Relaxed structures from a DFT study of Se(SiMe3)2 adsorbed on bare Cu(111)

They can include metastable forms and reference structures, such as a clean host or a free molecule. Learned potentials proposed many of the starting structures, and made any amorphous part.

A slab (C6Cu108H18SeSi2), relaxed in rev-vdW-DF2 with the first 54 atoms held:
135
Lattice="13.2553 0 0 -6.6277 11.4794 0 0 0 30.399" pbc="T T F"
Cu 2.946 0 5.066
Cu 7.364 0 5.066
Cu 11.783 0 5.066
Cu 0.737 1.276 5.066
Cu 5.155 1.276 5.066
Cu 9.574 1.276 5.066
Cu -1.473 2.551 5.066
Cu 2.946 2.551 5.066
Cu 7.364 2.551 5.066
Cu 0.737 3.826 5.066
Cu 5.155 3.826 5.066
Cu 9.574 3.826 5.066
Cu -1.473 5.102 5.066
Cu 2.946 5.102 5.066
Cu 7.364 5.102 5.066
Cu -3.682 6.378 5.066
Cu 0.737 6.378 5.066
Cu 5.155 6.378 5.066
Cu -1.473 7.654 5.066
Cu 2.946 7.654 5.066
Cu 7.364 7.654 5.066
Cu -3.682 8.928 5.066
Cu 0.737 8.928 5.066
Cu 5.155 8.928 5.066
Cu -5.891 10.204 5.066
Cu -1.473 10.204 5.066
Cu 2.946 10.204 5.066
Cu 1.473 0 7.15
Cu 5.891 0 7.15
Cu 10.309 0 7.15
Cu -0.737 1.276 7.15
Cu 3.682 1.276 7.15
Cu 8.1 1.276 7.15
Cu 1.473 2.551 7.15
Cu 5.891 2.551 7.15
Cu 10.309 2.551 7.15
Cu -0.737 3.826 7.15
Cu 3.682 3.826 7.15
Cu 8.1 3.826 7.15
Cu -2.946 5.102 7.15
Cu 1.473 5.102 7.15
Cu 5.891 5.102 7.15
Cu -0.737 6.378 7.15
Cu 3.682 6.378 7.15
Cu 8.1 6.378 7.15
Cu -2.946 7.654 7.15
Cu 1.473 7.654 7.15
Cu 5.891 7.654 7.15
Cu -5.155 8.928 7.15
Cu -0.737 8.928 7.15
Cu 3.682 8.928 7.15
Cu -2.946 10.204 7.15
Cu 1.473 10.204 7.15
Cu 5.891 10.204 7.15
Cu 2.2 1.258 9.22
Cu 6.624 1.264 9.223
Cu 11.022 1.266 9.226
Cu -0.01 2.537 9.212
Cu 4.407 2.533 9.211
Cu 8.827 2.534 9.201
Cu 2.202 3.808 9.212
Cu 6.625 3.803 9.236
Cu 11.025 3.81 9.226
Cu -0.006 5.084 9.215
Cu 4.423 5.099 9.233
Cu 8.818 5.074 9.25
Cu -2.218 6.361 9.209
Cu 2.199 6.36 9.211
Cu 6.626 6.364 9.236
Cu -0.008 7.634 9.217
Cu 4.419 7.625 9.235
Cu 8.812 7.639 9.235
Cu -2.216 8.908 9.214
Cu 2.198 8.912 9.204
Cu 6.622 8.912 9.226
Cu -4.427 10.19 9.218
Cu -0.009 10.184 9.213
Cu 4.409 10.188 9.208
Cu -2.22 11.457 9.214
Cu 2.201 11.477 9.227
Cu 6.618 11.471 9.208
Cu 5.14 1.243 11.274
Cu 0.727 1.264 11.289
Cu 9.548 1.268 11.345
Cu 2.926 2.527 11.29
Cu 7.387 2.485 11.337
Cu 11.791 2.527 11.274
Cu 0.724 3.808 11.285
Cu 5.122 3.767 11.266
Cu 9.56 3.759 11.341
Cu 7.341 5.019 11.305
Cu -1.484 5.077 11.276
Cu 2.92 5.077 11.27
Cu 0.717 6.352 11.289
Cu 9.586 6.35 11.259
Cu -1.482 7.63 11.287
Cu 2.915 7.631 11.268
Cu 7.361 7.721 11.33
Cu -3.677 8.924 11.282
Cu 0.721 8.897 11.287
Cu 5.12 8.94 11.271
Cu -5.901 10.227 11.282
Cu -1.485 10.178 11.288
Cu 2.925 10.178 11.264
Cu 0.713 11.427 11.275
Cu -3.688 11.465 11.292
Cu 5.14 11.466 11.267
Cu 5.125 6.353 11.352
Se 6.746 6.404 13.275
Si 8.862 2.402 13.55
H 3.114 5.623 13.88
H 3.874 8.628 13.9
H 10.73 0.749 14.062
H 6.526 1.568 14.097
H 6.558 3.352 14.051
H 10.873 3.847 14.096
H 9.394 4.846 14.054
H 2.519 11.41 14.071
C 9.67 0.862 14.332
C 7.128 2.457 14.336
C 9.799 3.862 14.333
H 4.136 4.42 14.708
C 3.732 5.441 14.775
C 4.444 8.469 14.829
Si 5.09 6.717 14.937
H 5.263 9.204 14.856
H 9.605 1.001 15.427
H 7.286 2.482 15.431
H 9.686 3.749 15.428
H 3.074 5.495 15.659
H 3.77 8.671 15.679
H 6.492 5.426 16.543
C 6.076 6.443 16.51
H 6.908 7.157 16.589
H 5.424 6.576 17.388

A slab (C6Cu108H18SeSi2), relaxed in vdW-DF2 with the first 54 atoms held:
135
Lattice="13.7917 0 0 -6.8958 11.9439 0 0 0 31.629" pbc="T T F"
Cu 3.065 0 5.271
Cu 7.662 0 5.271
Cu 12.259 0 5.271
Cu 0.766 1.327 5.271
Cu 5.363 1.327 5.271
Cu 9.961 1.327 5.271
Cu -1.533 2.655 5.271
Cu 3.065 2.655 5.271
Cu 7.662 2.655 5.271
Cu 0.767 3.981 5.271
Cu 5.363 3.981 5.271
Cu 9.961 3.981 5.271
Cu -1.533 5.308 5.271
Cu 3.065 5.308 5.271
Cu 7.662 5.308 5.271
Cu -3.831 6.636 5.271
Cu 0.766 6.636 5.271
Cu 5.363 6.636 5.271
Cu -1.533 7.963 5.271
Cu 3.065 7.963 5.271
Cu 7.662 7.963 5.271
Cu -3.831 9.289 5.271
Cu 0.767 9.289 5.271
Cu 5.363 9.289 5.271
Cu -6.13 10.617 5.271
Cu -1.533 10.617 5.271
Cu 3.065 10.617 5.271
Cu 1.533 0 7.439
Cu 6.13 0 7.439
Cu 10.726 0 7.439
Cu -0.766 1.327 7.439
Cu 3.831 1.327 7.439
Cu 8.428 1.327 7.439
Cu 1.533 2.655 7.439
Cu 6.13 2.655 7.439
Cu 10.726 2.655 7.439
Cu -0.766 3.981 7.439
Cu 3.831 3.981 7.439
Cu 8.428 3.981 7.439
Cu -3.065 5.308 7.439
Cu 1.533 5.308 7.439
Cu 6.13 5.308 7.439
Cu -0.767 6.636 7.439
Cu 3.831 6.636 7.439
Cu 8.428 6.636 7.439
Cu -3.065 7.963 7.439
Cu 1.533 7.963 7.439
Cu 6.13 7.963 7.439
Cu -5.363 9.289 7.439
Cu -0.767 9.289 7.439
Cu 3.831 9.289 7.439
Cu -3.065 10.617 7.439
Cu 1.533 10.617 7.439
Cu 6.13 10.617 7.439
Cu 9.187 -0.001 9.608
Cu 2.28 1.296 9.586
Cu 6.877 1.296 9.575
Cu 11.451 1.307 9.604
Cu -0.021 2.625 9.585
Cu 4.579 2.617 9.574
Cu 9.181 2.611 9.596
Cu 2.283 3.949 9.585
Cu 6.894 3.98 9.628
Cu 11.478 3.953 9.58
Cu -0.005 5.281 9.582
Cu 4.587 5.273 9.575
Cu 9.162 5.285 9.617
Cu -2.308 6.609 9.578
Cu 2.284 6.609 9.582
Cu 6.897 6.609 9.625
Cu -0.006 7.934 9.582
Cu 4.585 7.939 9.573
Cu 9.163 7.926 9.623
Cu 6.894 9.236 9.629
Cu -2.312 9.258 9.585
Cu 2.283 9.271 9.581
Cu -4.62 10.588 9.586
Cu -0.013 10.586 9.585
Cu 4.574 10.606 9.574
Cu -2.32 11.909 9.587
Cu 6.871 11.922 9.578
Cu 0.742 1.29 11.748
Cu 5.325 1.276 11.742
Cu 7.621 2.581 11.719
Cu 12.254 2.613 11.736
Cu 0.751 3.938 11.749
Cu 5.295 3.914 11.731
Cu 9.962 3.914 11.698
Cu -1.518 5.256 11.741
Cu 3.025 5.261 11.746
Cu -3.735 6.596 11.71
Cu 5.273 6.595 11.688
Cu -1.522 7.934 11.746
Cu 3.023 7.926 11.743
Cu 0.747 9.248 11.749
Cu -3.834 9.281 11.727
Cu 5.301 9.275 11.717
Cu 3.028 10.575 11.729
Cu 7.635 10.61 11.743
Cu 0.728 11.889 11.725
Cu 5.34 11.909 11.724
Cu 3.029 2.604 11.752
Cu 0.751 6.593 11.753
Cu -1.552 10.576 11.753
Cu -3.858 11.91 11.757
Cu 7.587 5.187 11.857
Cu 7.585 8.004 11.872
Cu 9.933 1.284 12.001
Se 8.148 6.572 13.878
Si 9.9 1.338 14.415
H 4.608 7.73 14.504
H 5.081 4.601 14.593
H 7.672 0.206 14.814
H 7.474 1.96 14.765
H 11.649 3.118 14.828
H 10.035 3.838 14.793
H 3.652 10.873 14.835
H 5.087 11.906 14.824
C 8.129 1.155 15.106
C 10.607 2.965 15.118
C 4.041 11.849 15.137
C 5.217 7.845 15.405
H 5.71 8.819 15.358
C 5.629 4.751 15.527
H 6.358 3.942 15.626
Si 6.47 6.442 15.584
H 8.172 1.19 16.202
H 10.563 2.921 16.215
H 4.009 11.906 16.232
H 4.543 7.845 16.269
H 4.914 4.667 16.354
C 7.459 6.634 17.185
H 7.972 7.598 17.222
H 8.209 5.847 17.285
H 6.787 6.574 18.048
